Relaxed structures from a DFT study of interstitial W at the 30° Shockley partial in Si (Fd-3m)

They can include metastable forms and reference structures, such as a clean host or a free molecule. Learned potentials proposed many of the starting structures, and made any amorphous part.

The defect in the dipole's cell (Si576W, charge +1, net moment 1 μB), relaxed in r2SCAN:
577
Lattice="20.5541 -18.8822 0.9265 19.5229 18.8822 -0.7957 0 0 15.3992" pbc="T T T"
Si 11.992 9.03 -0.32
Si 27.562 9.831 -0.272
Si 16.499 5.888 -0.15
Si 25.37 6.671 -0.18
Si 25.36 9.02 -0.183
Si 14.232 9.809 -0.203
Si 14.258 12.177 -0.183
Si 16.551 3.532 -0.085
Si 23.229 3.528 -0.069
Si 23.163 5.88 -0.126
Si 18.724 6.667 -0.121
Si 18.706 9.023 -0.138
Si 20.93 9.806 -0.133
Si 20.939 12.163 -0.105
Si 23.158 12.949 -0.13
Si 16.501 12.951 -0.117
Si 23.193 15.305 -0.065
Si 21.02 2.739 -0.045
Si 16.56 15.31 -0.044
Si 18.802 16.105 -0.018
Si 12.379 -0.41 0.141
Si 18.913 -0.398 0.081
Si 14.552 0.389 0.068
Si 21.117 0.385 0.06
Si 12.422 -2.777 0.267
Si 25.757 -2.748 0.25
Si 28.088 -6.661 0.401
Si 10.289 -6.036 0.438
Si 10.285 -3.726 0.438
Si 30.328 -3.446 0.44
Si 30.323 -5.838 0.502
Si 8.048 -6.72 0.555
Si 5.876 -2.773 0.671
Si 32.598 -2.723 0.82
Si 5.952 -0.392 0.849
Si 3.787 0.409 0.941
Si 39.554 -0.41 1.066
Si 37.363 0.395 1.116
Si 4.064 2.763 1.164
Si 6.332 3.53 1.244
Si 32.826 -0.381 1.261
Si 6.377 5.894 1.319
Si 33.126 3.598 1.414
Si 33.139 5.927 1.483
Si 8.626 6.648 1.518
Si 28.648 6.737 1.511
Si 28.688 9.075 1.629
Si 10.875 9.841 1.578
Si 9.186 -0.623 1.718
Si 10.949 2.695 1.68
Si 30.917 2.89 1.654
Si 13.135 5.88 1.68
Si 26.476 5.884 1.74
Si 15.356 9.03 1.736
Si 13.173 3.517 1.761
Si 26.557 3.534 1.794
Si 19.843 5.88 1.813
Si 15.366 6.668 1.758
Si 22.061 6.663 1.804
Si 22.037 9.016 1.789
Si 17.589 9.809 1.783
Si 24.253 9.799 1.752
Si 24.254 12.148 1.776
Si 17.606 12.168 1.812
Si 19.836 12.953 1.829
Si 28.821 -0.381 1.931
Si 24.475 0.387 1.937
Si 17.679 2.743 1.863
Si 24.354 2.74 1.857
Si 19.897 3.525 1.869
Si 19.887 15.31 1.9
Si 22.112 16.107 1.884
Si 15.596 -0.399 2.042
Si 22.27 -0.403 1.976
Si 11.246 0.369 2.037
Si 17.802 0.391 2.004
Si 17.968 -16.119 2.094
Si 20.192 -15.32 2.078
Si 20.242 -12.963 2.149
Si 20.177 -3.536 2.113
Si 15.726 -2.753 2.128
Si 22.395 -2.755 2.117
Si 15.82 -12.156 2.201
Si 22.472 -12.178 2.168
Si 15.821 -9.808 2.23
Si 22.487 -9.819 2.197
Si 18.038 -9.026 2.193
Si 24.72 -9.04 2.244
Si 18.015 -6.673 2.18
Si 24.709 -6.678 2.222
Si 13.571 -5.903 2.243
Si 20.233 -5.891 2.17
Si 13.527 -3.55 2.193
Si 26.901 -3.527 2.217
Si 30.888 0.612 2.209
Si 26.941 -5.891 2.299
Si 9.169 -2.882 2.328
Si 29.127 -2.707 2.297
Si 29.2 -9.852 2.402
Si 11.394 -9.069 2.355
Si 11.377 -6.728 2.376
Si 31.45 -6.659 2.461
Si 6.941 -5.955 2.499
Si 6.961 -3.616 2.546
Si 33.699 -5.905 2.659
Si 33.744 -3.54 2.731
Si 7.256 0.366 2.698
Si 36.012 -2.774 2.813
Si 2.716 -0.407 2.86
Si 0.525 0.398 2.911
Si 36.289 -0.419 3.034
Si 34.122 0.381 3.116
Si 7.478 2.706 3.151
Si 34.201 2.763 3.288
Si 29.714 6.078 3.442
Si 32.004 6.706 3.401
Si 9.748 3.433 3.536
Si 29.769 3.731 3.524
Si 9.752 5.825 3.477
Si 11.992 9.03 3.531
Si 11.987 6.649 3.578
Si 14.23 9.814 3.649
Si 27.58 9.814 3.586
Si 14.317 2.737 3.728
Si 27.651 2.759 3.736
Si 16.493 5.883 3.699
Si 23.184 5.88 3.728
Si 18.719 6.665 3.727
Si 25.396 6.675 3.684
Si 18.705 9.022 3.71
Si 25.369 9.024 3.668
Si 20.929 9.807 3.715
Si 14.252 12.183 3.672
Si 20.944 12.164 3.742
Si 16.494 12.954 3.739
Si 23.166 12.951 3.716
Si 27.689 0.391 3.833
Si 21.026 2.74 3.802
Si 16.543 3.526 3.767
Si 23.235 3.527 3.777
Si 16.547 15.313 3.815
Si 23.215 15.309 3.779
Si 18.787 16.105 3.839
Si 18.955 -0.397 3.919
Si 25.517 -0.404 3.91
Si 14.439 0.387 3.949
Si 21.16 0.387 3.899
Si 21.276 -16.117 3.997
Si 16.886 -15.32 4.044
Si 23.518 -15.322 4.022
Si 19.057 -2.751 4.027
Si 12.226 -0.426 4.047
Si 16.924 -12.966 4.095
Si 23.576 -12.963 4.096
Si 19.143 -12.171 4.085
Si 19.146 -9.814 4.114
Si 21.371 -9.033 4.119
Si 21.35 -6.677 4.103
Si 16.902 -5.893 4.106
Si 23.577 -5.899 4.131
Si 16.848 -3.539 4.053
Si 23.523 -3.544 4.065
Si 12.416 -2.772 4.123
Si 25.744 -2.75 4.105
Si 25.818 -12.188 4.161
Si 25.844 -9.82 4.183
Si 14.709 -9.03 4.163
Si 14.69 -6.679 4.156
Si 12.504 -9.842 4.264
Si 28.084 -9.04 4.299
Si 28.092 -6.66 4.251
Si 10.244 -5.91 4.292
Si 30.33 -5.842 4.348
Si 10.225 -3.55 4.3
Si 30.343 -3.452 4.286
Si 8.046 -6.721 4.406
Si 5.917 -2.791 4.513
Si 6.131 -0.429 4.636
Si 30.919 0.548 4.644
Si 32.628 -2.735 4.654
Si 3.924 0.391 4.745
Si 32.996 -0.401 5.02
Si 39.491 -0.409 4.956
Si 37.297 0.393 5.02
Si 4.083 2.755 5.002
Si 6.346 3.519 5.077
Si 33.17 3.589 5.25
Si 6.385 5.888 5.16
Si 30.97 2.733 5.434
W 30.914 5.169 5.417
Si 33.206 5.974 5.364
Si 8.631 6.646 5.363
Si 10.874 9.842 5.428
Si 10.922 2.681 5.545
Si 13.126 5.869 5.533
Si 28.684 6.731 5.47
Si 28.703 9.066 5.5
Si 13.158 3.502 5.616
Si 26.532 3.539 5.645
Si 26.501 5.883 5.609
Si 15.36 6.661 5.608
Si 22.057 6.663 5.647
Si 15.355 9.024 5.583
Si 22.035 9.016 5.636
Si 17.588 9.804 5.632
Si 24.25 9.799 5.6
Si 24.249 12.147 5.629
Si 28.971 -0.365 5.688
Si 17.684 2.745 5.708
Si 24.336 2.74 5.714
Si 19.9 3.527 5.715
Si 19.841 5.881 5.658
Si 17.61 12.164 5.658
Si 19.84 12.951 5.675
Si 19.894 15.309 5.742
Si 22.122 16.107 5.723
Si 15.632 -0.399 5.846
Si 17.828 0.393 5.824
Si 24.442 0.388 5.834
Si 20.181 -15.32 5.936
Si 22.246 -0.404 5.856
Si 17.953 -16.12 5.957
Si 20.236 -12.963 6.004
Si 22.466 -12.174 6.021
Si 15.872 -12.127 6.044
Si 22.487 -9.814 6.048
Si 18.046 -9.019 6.045
Si 18.015 -6.667 6.034
Si 20.233 -5.889 6.022
Si 13.535 -3.551 6.041
Si 20.175 -3.536 5.966
Si 15.732 -2.752 5.97
Si 22.392 -2.755 5.971
Si 11.089 0.35 5.987
Si 15.823 -9.78 6.083
Si 24.721 -9.034 6.095
Si 24.715 -6.671 6.071
Si 13.579 -5.902 6.087
Si 26.95 -5.881 6.146
Si 26.916 -3.513 6.063
Si 29.153 -2.696 6.136
Si 11.39 -9.05 6.177
Si 11.38 -6.717 6.173
Si 29.201 -9.853 6.25
Si 31.445 -6.657 6.316
Si 9.143 -2.872 6.306
Si 6.935 -5.957 6.353
Si 6.943 -3.62 6.425
Si 33.69 -5.899 6.517
Si 33.73 -3.529 6.601
Si 35.994 -2.769 6.675
Si 2.777 -0.405 6.656
Si 0.584 0.397 6.72
Si 7.09 0.395 6.651
Si 36.152 -0.405 6.931
Si 9.141 -0.62 6.961
Si 33.945 0.42 7.046
Si 7.448 2.724 7.021
Si 34.158 2.776 7.184
Si 9.745 5.83 7.331
Si 32.06 6.779 7.345
Si 9.732 3.442 7.392
Si 29.872 3.48 7.388
Si 11.983 6.649 7.428
Si 11.992 9.029 7.38
Si 27.565 9.824 7.426
Si 16.498 5.888 7.548
Si 29.847 5.946 7.464
Si 25.372 6.672 7.524
Si 25.36 9.02 7.513
Si 14.232 9.81 7.496
Si 14.258 12.177 7.516
Si 27.853 0.427 7.634
Si 14.331 2.737 7.574
Si 27.657 2.777 7.555
Si 16.55 3.532 7.614
Si 23.222 3.529 7.631
Si 23.164 5.88 7.574
Si 18.723 6.667 7.576
Si 18.706 9.023 7.561
Si 20.929 9.806 7.565
Si 20.938 12.163 7.594
Si 23.157 12.949 7.568
Si 16.501 12.951 7.583
Si 23.193 15.306 7.634
Si 25.638 -0.393 7.731
Si 21.015 2.739 7.654
Si 16.56 15.31 7.656
Si 18.801 16.105 7.682
Si 21.289 -16.117 7.839
Si 12.38 -0.409 7.84
Si 18.914 -0.397 7.781
Si 14.552 0.39 7.767
Si 21.119 0.386 7.761
Si 16.861 -15.323 7.901
Si 23.529 -15.324 7.861
Si 23.581 -12.965 7.939
Si 19.132 -12.172 7.936
Si 16.843 -3.532 7.905
Si 23.533 -3.534 7.913
Si 19.051 -2.748 7.879
Si 16.908 -12.966 7.976
Si 25.824 -12.194 8.005
Si 19.146 -9.815 7.967
Si 25.845 -9.825 8.03
Si 14.715 -9.015 8.023
Si 21.372 -9.032 7.97
Si 14.687 -6.668 8.012
Si 21.356 -6.674 7.953
Si 16.899 -5.884 7.959
Si 23.583 -5.893 7.98
Si 12.423 -2.776 7.966
Si 25.76 -2.745 7.952
Si 12.496 -9.774 8.098
Si 28.084 -9.042 8.148
Si 28.088 -6.661 8.102
Si 10.288 -6.03 8.138
Si 10.284 -3.722 8.137
Si 30.329 -3.446 8.144
Si 30.323 -5.838 8.202
Si 8.049 -6.725 8.252
Si 5.877 -2.773 8.37
Si 32.598 -2.718 8.526
Si 5.951 -0.391 8.548
Si 3.787 0.409 8.64
Si 39.551 -0.409 8.765
Si 37.36 0.395 8.817
Si 4.064 2.764 8.862
Si 6.332 3.53 8.943
Si 32.818 -0.377 8.981
Si 6.377 5.894 9.018
Si 33.128 3.605 9.146
Si 33.151 5.934 9.211
Si 8.626 6.647 9.217
Si 28.651 6.729 9.338
Si 28.691 9.072 9.323
Si 10.875 9.84 9.277
Si 9.185 -0.622 9.416
Si 10.95 2.695 9.38
Si 30.926 2.884 9.375
Si 13.135 5.88 9.379
Si 26.468 5.888 9.444
Si 15.356 9.03 9.435
Si 24.252 9.8 9.449
Si 13.174 3.517 9.461
Si 26.544 3.539 9.492
Si 19.839 5.88 9.511
Si 15.366 6.668 9.457
Si 22.055 6.664 9.501
Si 22.036 9.017 9.487
Si 17.589 9.808 9.482
Si 24.253 12.149 9.474
Si 17.607 12.168 9.511
Si 19.836 12.952 9.528
Si 28.833 -0.375 9.641
Si 24.477 0.388 9.638
Si 17.678 2.744 9.563
Si 24.346 2.741 9.553
Si 19.895 3.526 9.569
Si 19.887 15.309 9.599
Si 22.112 16.106 9.583
Si 15.597 -0.398 9.742
Si 22.272 -0.402 9.676
Si 11.246 0.369 9.737
Si 17.802 0.392 9.703
Si 17.966 -16.118 9.797
Si 20.191 -15.32 9.778
Si 20.179 -3.535 9.812
Si 15.727 -2.751 9.829
Si 22.396 -2.754 9.817
Si 20.239 -12.963 9.851
Si 15.829 -12.152 9.915
Si 22.469 -12.178 9.866
Si 15.824 -9.804 9.934
Si 22.487 -9.819 9.897
Si 18.04 -9.023 9.895
Si 24.72 -9.04 9.943
Si 18.018 -6.67 9.881
Si 24.709 -6.678 9.922
Si 13.572 -5.899 9.946
Si 20.235 -5.889 9.87
Si 13.528 -3.547 9.894
Si 26.903 -3.526 9.918
Si 26.941 -5.89 9.999
Si 9.169 -2.882 10.029
Si 29.127 -2.703 9.998
Si 30.892 0.617 9.964
Si 29.2 -9.852 10.101
Si 11.39 -9.05 10.057
Si 11.374 -6.714 10.077
Si 31.45 -6.66 10.161
Si 6.941 -5.956 10.197
Si 6.961 -3.617 10.245
Si 33.7 -5.907 10.359
Si 33.745 -3.543 10.433
Si 7.255 0.366 10.397
Si 36.013 -2.777 10.514
Si 2.717 -0.407 10.558
Si 0.527 0.398 10.61
Si 36.292 -0.422 10.736
Si 34.128 0.378 10.828
Si 7.477 2.707 10.851
Si 34.209 2.757 11.017
Si 32.033 6.72 11.136
Si 9.748 3.433 11.236
Si 9.752 5.825 11.177
Si 29.796 6.02 11.24
Si 11.992 9.03 11.231
Si 29.791 3.715 11.255
Si 11.987 6.649 11.277
Si 14.231 9.812 11.348
Si 27.579 9.812 11.283
Si 14.317 2.737 11.428
Si 27.653 2.766 11.417
Si 16.492 5.884 11.399
Si 23.171 5.88 11.426
Si 18.718 6.665 11.427
Si 25.378 6.678 11.382
Si 18.705 9.022 11.41
Si 25.365 9.026 11.365
Si 20.929 9.807 11.415
Si 14.253 12.181 11.372
Si 20.944 12.164 11.442
Si 16.495 12.952 11.439
Si 23.166 12.951 11.415
Si 27.695 0.399 11.537
Si 21.025 2.74 11.502
Si 16.543 3.526 11.467
Si 23.232 3.527 11.477
Si 16.549 15.311 11.515
Si 23.215 15.309 11.479
Si 18.788 16.105 11.538
Si 18.955 -0.396 11.619
Si 25.523 -0.401 11.611
Si 14.439 0.387 11.649
Si 21.16 0.388 11.598
Si 21.277 -16.117 11.695
Si 16.889 -15.314 11.747
Si 23.519 -15.322 11.721
Si 19.058 -2.749 11.727
Si 12.226 -0.426 11.747
Si 16.926 -12.958 11.817
Si 23.575 -12.963 11.795
Si 19.143 -12.171 11.788
Si 19.148 -9.814 11.816
Si 21.371 -9.033 11.819
Si 21.351 -6.676 11.804
Si 16.905 -5.889 11.806
Si 23.577 -5.898 11.831
Si 16.85 -3.537 11.753
Si 23.525 -3.542 11.765
Si 12.415 -2.772 11.824
Si 25.744 -2.747 11.805
Si 25.818 -12.188 11.86
Si 12.513 -9.831 11.948
Si 25.843 -9.821 11.882
Si 14.716 -9.024 11.868
Si 14.695 -6.675 11.858
Si 28.084 -9.041 11.998
Si 28.092 -6.661 11.95
Si 10.243 -5.908 11.997
Si 30.33 -5.842 12.047
Si 10.224 -3.548 12.002
Si 30.344 -3.454 11.985
Si 8.046 -6.722 12.104
Si 5.918 -2.792 12.212
Si 6.132 -0.43 12.335
Si 32.629 -2.739 12.354
Si 3.924 0.391 12.444
Si 30.937 0.608 12.42
Si 32.988 -0.41 12.722
Si 39.496 -0.409 12.655
Si 37.304 0.394 12.718
Si 4.084 2.755 12.702
Si 6.346 3.519 12.776
Si 6.385 5.888 12.859
Si 33.135 3.613 12.954
Si 33.145 5.95 13.035
Si 30.938 2.86 13.079
Si 8.63 6.646 13.062
Si 10.874 9.842 13.128
Si 10.921 2.681 13.245
Si 13.126 5.869 13.233
Si 28.688 6.729 13.189
Si 28.69 9.064 13.202
Si 13.158 3.501 13.316
Si 26.54 3.545 13.34
Si 26.496 5.896 13.296
Si 15.36 6.66 13.309
Si 22.053 6.664 13.347
Si 15.355 9.024 13.283
Si 22.035 9.016 13.336
Si 17.589 9.804 13.332
Si 24.25 9.799 13.3
Si 24.248 12.147 13.33
Si 28.986 -0.362 13.388
Si 17.684 2.745 13.409
Si 24.342 2.743 13.411
Si 19.901 3.526 13.416
Si 19.838 5.88 13.358
Si 17.611 12.163 13.358
Si 19.84 12.951 13.375
Si 19.895 15.308 13.442
Si 22.123 16.106 13.423
Si 15.631 -0.4 13.546
Si 17.828 0.392 13.524
Si 24.44 0.39 13.531
Si 20.187 -15.319 13.635
Si 22.245 -0.403 13.554
Si 17.961 -16.119 13.655
Si 20.24 -12.962 13.705
Si 22.468 -12.174 13.721
Si 22.487 -9.814 13.748
Si 18.041 -9.023 13.745
Si 18.015 -6.671 13.734
Si 20.232 -5.891 13.722
Si 13.534 -3.553 13.742
Si 20.175 -3.537 13.665
Si 15.732 -2.753 13.67
Si 22.391 -2.755 13.67
Si 11.089 0.349 13.688
Si 15.83 -12.152 13.751
Si 15.826 -9.804 13.782
Si 24.721 -9.034 13.795
Si 24.715 -6.671 13.771
Si 13.577 -5.905 13.787
Si 26.95 -5.881 13.845
Si 26.917 -3.513 13.762
Si 29.153 -2.693 13.832
Si 29.201 -9.853 13.95
Si 11.39 -9.065 13.877
Si 11.38 -6.728 13.874
Si 31.445 -6.657 14.014
Si 9.143 -2.872 14.008
Si 6.934 -5.958 14.052
Si 6.943 -3.621 14.124
Si 33.692 -5.902 14.217
Si 33.733 -3.534 14.297
Si 35.995 -2.769 14.374
Si 2.779 -0.406 14.356
Si 0.586 0.397 14.42
Si 7.09 0.394 14.351
Si 36.162 -0.406 14.628
Si 9.141 -0.62 14.662
Si 33.956 0.414 14.729
Si 7.448 2.724 14.721
Si 34.169 2.774 14.854
Si 9.745 5.83 15.03
Si 29.843 5.897 15.049
Si 32.036 6.719 14.98
Si 9.732 3.442 15.092
Si 29.85 3.541 15.079
Si 11.983 6.65 15.128
Si 27.842 0.416 15.323
Si 14.331 2.737 15.274
Si 27.661 2.762 15.257
Si 25.63 -0.399 15.427
Si 21.292 -16.117 15.539
Si 16.868 -15.319 15.597
Si 23.531 -15.324 15.562
Si 23.583 -12.965 15.639
Si 19.133 -12.173 15.637
Si 16.841 -3.536 15.604
Si 23.531 -3.537 15.612
Si 19.049 -2.751 15.578
Si 16.911 -12.961 15.662
Si 25.825 -12.194 15.705
Si 19.146 -9.816 15.665
Si 25.845 -9.825 15.73
Si 14.71 -9.03 15.715
Si 21.371 -9.032 15.669
Si 14.683 -6.68 15.709
Si 21.355 -6.675 15.652
Si 16.894 -5.89 15.657
Si 23.582 -5.894 15.68
Si 12.497 -9.818 15.798
Si 28.084 -9.042 15.847
